Relaxed structures: Fm-3m Cu(110) on P-43m Cu3TaS4(110)

9 cells of Cu(110) on 2 of Cu3TaS4(110), with [1-1-4] along [1-10]; the film is strained by +1.8% and +1.8% in the plane and −1.0% along its normal. The learned potential PET-MAD placed the film on the substrate, for up to three pairs of terminations. DFT then relaxed up to 6 Å on each side of the interface, with the rest of the substrate held and the rest of the film rigid, and the same atoms of each slab alone.

The interface (Cu120S40Ta10), relaxed in r2SCAN+rVV10:
170
Lattice="0 7.7047 0 -10.8961 0 0 0 0 44.8" pbc="T T F"
S -6.725 4.212 6.986
S -1.277 4.212 6.986
Cu -7.927 6 7.437
Cu -2.478 6 7.437
S -9.53 2.035 8.846
S -4.082 2.035 8.846
Ta -8.155 3.852 8.802
Ta -2.707 3.852 8.802
Cu -10.88 3.923 8.9
Cu -5.432 3.923 8.9
S -9.494 5.798 8.987
S -4.046 5.798 8.987
S -6.86 3.804 10.718
S -1.412 3.804 10.718
Cu -8.243 1.918 10.762
Cu -2.795 1.918 10.762
Cu -8.118 5.724 10.838
Cu -2.67 5.724 10.838
S -6.843 7.703 10.837
S -1.395 7.703 10.837
Ta -8.172 0 12.716
Cu -5.448 0 12.716
Ta -2.724 0 12.716
Cu 0 0 12.716
S -9.505 1.885 12.716
S -4.057 1.885 12.716
S -9.505 5.819 12.716
S -4.057 5.819 12.716
S -6.839 0 14.602
S -1.391 0 14.602
Cu -8.172 1.926 14.643
Cu -2.724 1.926 14.643
Cu -8.172 5.779 14.643
Cu -2.724 5.779 14.643
S -6.839 3.852 14.683
S -1.391 3.852 14.683
S -9.505 1.967 16.569
S -4.057 1.967 16.569
Ta -8.172 3.852 16.569
Cu -5.448 3.852 16.569
Ta -2.724 3.852 16.569
Cu 0 3.852 16.569
S -9.505 5.738 16.569
S -4.057 5.738 16.569
S -6.839 0 18.536
S -1.391 0 18.536
Cu -8.172 1.926 18.495
Cu -2.724 1.926 18.495
S -6.839 3.852 18.454
S -1.391 3.852 18.454
Cu -8.172 5.779 18.495
Cu -2.724 5.779 18.495
Ta -8.172 0 20.421
Cu -5.448 0 20.421
Ta -2.724 0 20.421
Cu 0 0 20.421
S -9.505 1.885 20.421
S -4.057 1.885 20.421
S -9.505 5.819 20.421
S -4.057 5.819 20.421
S -1.381 0.022 22.3
S -1.445 3.768 22.308
Cu -2.611 5.726 22.287
S -6.846 7.629 22.312
Cu -8.153 1.868 22.388
Cu -2.821 1.938 22.356
Cu -8.246 5.695 22.384
S -6.981 3.802 22.488
Cu -10.838 3.523 23.966
Cu -5.37 4.099 24.048
S -9.48 1.713 24.24
S -4.226 2.12 24.201
S -9.662 5.507 24.227
S -3.866 5.902 24.154
Ta -2.708 3.84 24.321
Ta -8.202 3.695 24.517
Cu -10.468 7.15 25.546
Cu -2.135 6.288 25.659
S -1.208 2.729 25.788
S -6.581 4.896 25.855
Cu -9.545 1.575 26.629
Cu -1.277 0.683 26.802
Cu -7.264 2.486 26.826
Cu -4.837 3.287 26.751
Cu -0.117 5.071 26.791
Cu -8.587 5.883 26.763
Cu -6.108 6.859 26.855
Cu -3.753 7.666 26.86
Cu -2.497 4.201 26.974
Cu -7.912 0.338 27.999
Cu -5.513 1.201 28.032
Cu -9.133 3.73 27.975
Cu -10.313 7.197 28.001
Cu -3.093 2.024 28.064
Cu -0.59 2.874 28.053
Cu -6.692 4.595 28.127
Cu -4.263 5.474 28.052
Cu -1.871 6.363 28.072
Cu -9.719 1.591 29.217
Cu -1.257 0.759 29.305
Cu -7.315 2.443 29.304
Cu -4.878 3.305 29.261
Cu -0.041 5.025 29.262
Cu -8.538 5.889 29.256
Cu -6.102 6.762 29.301
Cu -3.691 7.603 29.296
Cu -2.464 4.176 29.355
Cu -7.928 0.309 30.52
Cu -5.505 1.177 30.544
Cu -3.076 2.027 30.543
Cu -0.646 2.879 30.521
Cu -9.132 3.736 30.494
Cu -6.717 4.593 30.535
Cu -4.299 5.451 30.532
Cu -1.859 6.313 30.539
Cu -10.354 7.162 30.511
Cu -9.738 1.596 31.743
Cu -1.264 0.741 31.784
Cu -7.33 2.45 31.776
Cu -4.897 3.311 31.762
Cu -2.48 4.165 31.792
Cu -0.047 5.017 31.764
Cu -8.541 5.874 31.755
Cu -6.12 6.733 31.776
Cu -3.689 7.586 31.771
Cu -7.929 0.309 33.02
Cu -5.508 1.165 33.02
Cu -3.087 2.022 33.02
Cu -0.665 2.878 33.02
Cu -9.14 3.734 33.02
Cu -6.719 4.59 33.02
Cu -4.297 5.446 33.02
Cu -1.876 6.302 33.02
Cu -10.351 7.158 33.02
Cu -1.272 0.737 34.243
Cu -9.746 1.593 34.243
Cu -7.325 2.449 34.243
Cu -4.904 3.305 34.243
Cu -2.482 4.161 34.243
Cu -0.061 5.017 34.243
Cu -8.536 5.873 34.243
Cu -6.114 6.729 34.243
Cu -3.693 7.585 34.243
Cu -7.933 0.308 35.459
Cu -5.512 1.164 35.459
Cu -3.09 2.02 35.459
Cu -0.669 2.876 35.459
Cu -9.144 3.732 35.459
Cu -6.722 4.588 35.459
Cu -4.301 5.444 35.459
Cu -1.88 6.3 35.459
Cu -10.355 7.157 35.459
Cu -1.273 0.734 36.754
Cu -9.747 1.589 36.754
Cu -7.326 2.446 36.754
Cu -4.904 3.302 36.754
Cu -2.483 4.158 36.754
Cu -0.062 5.014 36.754
Cu -8.537 5.87 36.754
Cu -6.115 6.726 36.754
Cu -3.694 7.582 36.754
Cu -7.93 0.304 37.857
Cu -5.509 1.16 37.857
Cu -3.087 2.017 37.857
Cu -0.666 2.873 37.857
Cu -9.141 3.729 37.857
Cu -6.719 4.585 37.857
Cu -4.298 5.441 37.857
Cu -1.877 6.297 37.857
Cu -10.351 7.153 37.857

The strained slab of Fm-3m Cu(110) alone (Cu90), relaxed in r2SCAN+rVV10:
90
Lattice="0 7.7047 0 -10.8961 0 0 0 0 24" pbc="T T F"
Cu -1.288 0.679 6.505
Cu -9.762 1.535 6.506
Cu -7.34 2.39 6.505
Cu -4.919 3.247 6.505
Cu -2.498 4.102 6.506
Cu -0.077 4.959 6.505
Cu -8.551 5.815 6.505
Cu -6.131 6.672 6.505
Cu -3.709 7.527 6.505
Cu -7.946 0.251 7.606
Cu -5.524 1.107 7.605
Cu -3.103 1.962 7.606
Cu -0.682 2.819 7.606
Cu -9.156 3.675 7.605
Cu -6.735 4.531 7.605
Cu -4.314 5.387 7.605
Cu -1.893 6.243 7.605
Cu -10.367 7.099 7.605
Cu -1.287 0.678 8.904
Cu -9.762 1.534 8.904
Cu -7.341 2.391 8.904
Cu -4.919 3.247 8.904
Cu -2.498 4.103 8.905
Cu -0.077 4.959 8.904
Cu -8.552 5.815 8.904
Cu -6.13 6.671 8.904
Cu -3.709 7.527 8.904
Cu -7.947 0.25 10.128
Cu -5.526 1.106 10.128
Cu -3.104 1.962 10.128
Cu -0.683 2.818 10.128
Cu -9.158 3.674 10.128
Cu -6.736 4.53 10.128
Cu -4.315 5.386 10.128
Cu -1.893 6.243 10.128
Cu -10.368 7.098 10.128
Cu -1.29 0.677 11.372
Cu -9.764 1.533 11.372
Cu -7.343 2.39 11.372
Cu -4.921 3.246 11.372
Cu -2.501 4.102 11.373
Cu -0.079 4.958 11.372
Cu -8.553 5.814 11.372
Cu -6.132 6.67 11.372
Cu -3.711 7.526 11.372
Cu -7.95 0.249 12.618
Cu -5.529 1.105 12.618
Cu -3.107 1.961 12.618
Cu -0.686 2.817 12.618
Cu -9.161 3.673 12.618
Cu -6.739 4.529 12.618
Cu -4.318 5.385 12.618
Cu -1.897 6.241 12.618
Cu -10.371 7.097 12.618
Cu -1.292 0.676 13.841
Cu -9.767 1.532 13.841
Cu -7.346 2.388 13.841
Cu -4.924 3.244 13.841
Cu -2.503 4.1 13.841
Cu -0.082 4.956 13.841
Cu -8.556 5.812 13.841
Cu -6.135 6.668 13.841
Cu -3.714 7.525 13.841
Cu -7.954 0.247 15.058
Cu -5.533 1.103 15.058
Cu -3.111 1.959 15.058
Cu -0.69 2.815 15.058
Cu -9.165 3.671 15.058
Cu -6.743 4.527 15.058
Cu -4.322 5.384 15.058
Cu -1.901 6.24 15.058
Cu -10.375 7.096 15.058
Cu -1.293 0.673 16.353
Cu -9.768 1.529 16.353
Cu -7.347 2.385 16.353
Cu -4.925 3.241 16.353
Cu -2.504 4.097 16.353
Cu -0.083 4.953 16.353
Cu -8.557 5.809 16.353
Cu -6.136 6.665 16.353
Cu -3.715 7.521 16.353
Cu -7.951 0.243 17.456
Cu -5.529 1.1 17.456
Cu -3.108 1.956 17.456
Cu -0.687 2.812 17.456
Cu -9.161 3.668 17.456
Cu -6.74 4.524 17.456
Cu -4.319 5.38 17.456
Cu -1.897 6.236 17.456
Cu -10.372 7.092 17.456
